Relaxed structures: P4/mcc NbTe4(100) on Pm-3m CuAu3(111)

3 cells of NbTe4(100) on 5 of CuAu3(111), with [011] along [1-21]; the film is strained by +4.4% and −2.1% in the plane and −0.2% along its normal. The learned potential PET-MAD placed the film on the substrate, for up to three pairs of terminations. DFT then relaxed up to 6 Å on each side of the interface, with the rest of the substrate held and the rest of the film rigid, and the same atoms of each slab alone.

The interface (75 Au, 25 Cu, 12 Nb and 48 Te atoms), relaxed in r2SCAN+rVV10:
160
Lattice="0 9.7949 0 -14.1378 -4.8975 0 0 0 35.84" pbc="T T F"
Au -12.74 -4.086 6.816
Au -11.305 -1.61 6.816
Au -5.65 -1.61 6.816
Au -12.705 0.805 6.816
Au -9.912 0.812 6.816
Au -7.05 0.805 6.816
Au -4.257 0.812 6.816
Au -1.395 0.805 6.816
Au -14.132 3.287 6.816
Au -8.477 3.287 6.816
Au -2.822 3.287 6.816
Au -9.878 5.702 6.816
Au -7.085 5.709 6.816
Au -4.223 5.702 6.816
Au -1.429 5.709 6.816
Cu -14.136 -1.628 6.994
Cu -8.481 -1.628 6.994
Cu -11.308 3.27 6.994
Cu -5.653 3.27 6.994
Cu -2.826 8.167 6.994
Au -12.716 -2.451 9.194
Au -9.903 -2.452 9.195
Cu -11.316 0.004 9.168
Au -8.484 0.01 9.196
Cu -5.661 0.004 9.168
Au -2.828 0.01 9.196
Cu -0.006 0.004 9.168
Au -12.731 2.446 9.195
Au -9.888 2.447 9.194
Au -7.075 2.446 9.195
Au -4.233 2.447 9.194
Au -1.42 2.446 9.195
Au -11.311 4.907 9.196
Cu -8.489 4.901 9.168
Au -5.656 4.907 9.196
Cu -2.833 4.901 9.168
Au -0.001 4.907 9.196
Au -7.06 7.344 9.194
Au -4.248 7.343 9.195
Au -1.405 7.344 9.194
Cu -11.31 -3.265 11.494
Au -12.724 -0.816 11.494
Au -9.896 -0.816 11.494
Au -7.069 -0.816 11.494
Au -4.241 -0.816 11.494
Au -11.31 1.632 11.494
Cu -8.483 1.632 11.494
Au -5.655 1.632 11.494
Cu -2.828 1.632 11.494
Au 0 1.632 11.494
Au -12.724 4.081 11.494
Au -9.896 4.081 11.494
Au -7.069 4.081 11.494
Au -4.241 4.081 11.494
Au -1.414 4.081 11.494
Au -8.483 6.53 11.494
Cu -5.655 6.53 11.494
Au -2.828 6.53 11.494
Cu 0 6.53 11.494
Au -1.414 8.979 11.494
Au -12.74 -4.049 13.769
Cu -14.121 -1.656 13.814
Cu -8.466 -1.665 13.769
Au -5.636 -1.651 13.806
Au -11.331 -1.627 13.829
Au -9.869 0.811 13.756
Au -7.044 0.821 13.783
Au -1.443 0.805 13.776
Au -12.681 0.855 13.832
Au -4.233 0.855 13.8
Au -8.455 3.248 13.807
Au -14.12 3.25 13.813
Cu -11.308 3.252 13.777
Cu -5.649 3.262 13.81
Au -2.8 3.272 13.796
Au -9.897 5.729 13.754
Au -7.055 5.725 13.77
Au -4.215 5.721 13.823
Au -1.354 5.691 13.765
Cu -2.832 8.159 13.812
Cu -5.578 -0.065 15.935
Cu -0.057 0.021 15.925
Au -8.429 -0.085 15.996
Au -11.353 4.798 15.972
Cu -8.503 4.824 15.975
Cu -2.814 4.92 15.981
Au -1.516 7.309 16.04
Au -9.85 -2.53 16.1
Au -13.963 -0.166 16.078
Cu -11.283 0.009 16.063
Au -9.939 2.396 16.106
Au -4.181 2.505 16.128
Au -5.796 4.886 16.073
Au -2.847 -0.028 16.157
Au -7.108 2.405 16.209
Au -1.351 2.39 16.157
Au -7.082 7.304 16.196
Au -4.272 7.353 16.233
Au -12.695 -2.566 16.275
Au -12.727 2.377 16.292
Te -9.765 -0.739 18.348
Te -14.125 4.028 18.334
Te -1.361 5.393 18.281
Te -6.07 0.496 18.363
Te -4.781 3.984 18.428
Te -10.444 5.169 18.491
Te -12.788 -2.423 19.497
Te -12.134 1.952 19.516
Te -7.393 6.899 19.53
Te -3.432 7.44 19.533
Te -2.646 1.913 19.553
Te -8.102 2.526 19.554
Nb -10.094 -2.645 20.546
Nb -7.823 -0.234 20.529
Nb -3.007 4.699 20.547
Nb -0.693 7.176 20.493
Nb -5.403 2.193 20.552
Nb -12.392 4.7 20.552
Te -5.039 -0.553 21.404
Te -10.525 0.107 21.42
Te -1.043 0.126 21.401
Te -0.288 4.407 21.359
Te -5.746 4.979 21.405
Te -9.678 4.367 21.465
Te -12.974 2.811 22.645
Te -11.953 -3.207 22.67
Te -8.243 -2.104 22.668
Te -7.263 1.645 22.664
Te -3.532 2.802 22.666
Te -2.516 6.58 22.655
Te -9.667 -0.713 24.786
Te -5.819 0.297 24.788
Te -4.954 4.185 24.786
Te -10.532 5.194 24.788
Te -1.107 5.194 24.788
Te -0.242 9.082 24.786
Te -12.846 -2.344 26.066
Te -12.061 1.925 26.069
Te -2.636 1.925 26.069
Te -8.133 2.553 26.066
Te -7.349 6.823 26.069
Te -3.42 7.451 26.066
Nb -10.099 -2.652 26.896
Nb -7.742 -0.203 26.901
Nb -5.386 2.245 26.896
Nb -12.454 4.695 26.901
Nb -3.029 4.695 26.901
Nb -0.673 7.142 26.896
Te -5.086 -0.451 28.027
Te -10.408 0.039 28.023
Te -0.983 0.039 28.023
Te -9.799 4.447 28.027
Te -0.373 4.447 28.027
Te -5.695 4.937 28.023
Te -11.705 -3.454 29.116
Te -8.493 -1.854 29.113
Te -6.993 1.443 29.116
Te -13.205 3.044 29.113
Te -3.78 3.044 29.113
Te -2.28 6.34 29.116

The strained slab of P4/mcc NbTe4(100) alone (12 Nb and 48 Te atoms), relaxed in r2SCAN+rVV10:
60
Lattice="0 9.7949 0 -14.1378 -4.8975 0 0 0 24" pbc="T T F"
Te -6.047 0.615 6.535
Te -9.291 -0.971 6.603
Te -14.11 3.842 6.612
Te -4.528 3.846 6.553
Te -1.425 5.437 6.598
Te -10.623 5.301 7.052
Te -7.884 2.448 7.547
Te -7.369 6.945 7.731
Te -3.388 7.361 7.736
Te -12.194 1.931 7.756
Te -2.615 1.904 7.769
Te -12.796 -2.337 8.01
Nb -7.602 -0.117 8.787
Nb -5.292 2.229 8.777
Nb -3.032 4.624 8.817
Nb -0.767 7.025 8.821
Nb -9.944 -2.373 8.918
Nb -12.702 4.537 8.911
Te -9.767 4.464 9.5
Te -4.92 -0.556 9.678
Te -10.396 0.309 9.725
Te -5.784 4.987 9.668
Te -1.209 0.047 9.763
Te -0.29 4.315 9.766
Te -7.177 1.721 10.94
Te -11.954 -3.205 10.955
Te -8.125 -2.024 10.998
Te -12.992 2.721 11.003
Te -3.501 2.764 10.98
Te -2.562 6.508 10.984
Te -9.64 -0.726 13.083
Te -5.792 0.284 13.085
Te -4.927 4.172 13.083
Te -10.504 5.181 13.085
Te -1.079 5.181 13.085
Te -0.214 9.069 13.083
Te -12.818 -2.357 14.363
Te -12.034 1.913 14.366
Te -2.609 1.913 14.366
Te -8.106 2.541 14.363
Te -7.322 6.81 14.366
Te -3.393 7.438 14.363
Nb -10.071 -2.665 15.193
Nb -7.714 -0.215 15.198
Nb -5.359 2.232 15.193
Nb -12.427 4.682 15.198
Nb -3.002 4.682 15.198
Nb -0.646 7.13 15.193
Te -5.059 -0.463 16.324
Te -10.381 0.027 16.32
Te -0.955 0.026 16.32
Te -9.771 4.434 16.324
Te -0.346 4.434 16.324
Te -5.668 4.924 16.32
Te -11.678 -3.467 17.413
Te -8.465 -1.866 17.41
Te -6.965 1.43 17.413
Te -13.178 3.031 17.41
Te -3.753 3.031 17.41
Te -2.253 6.328 17.413
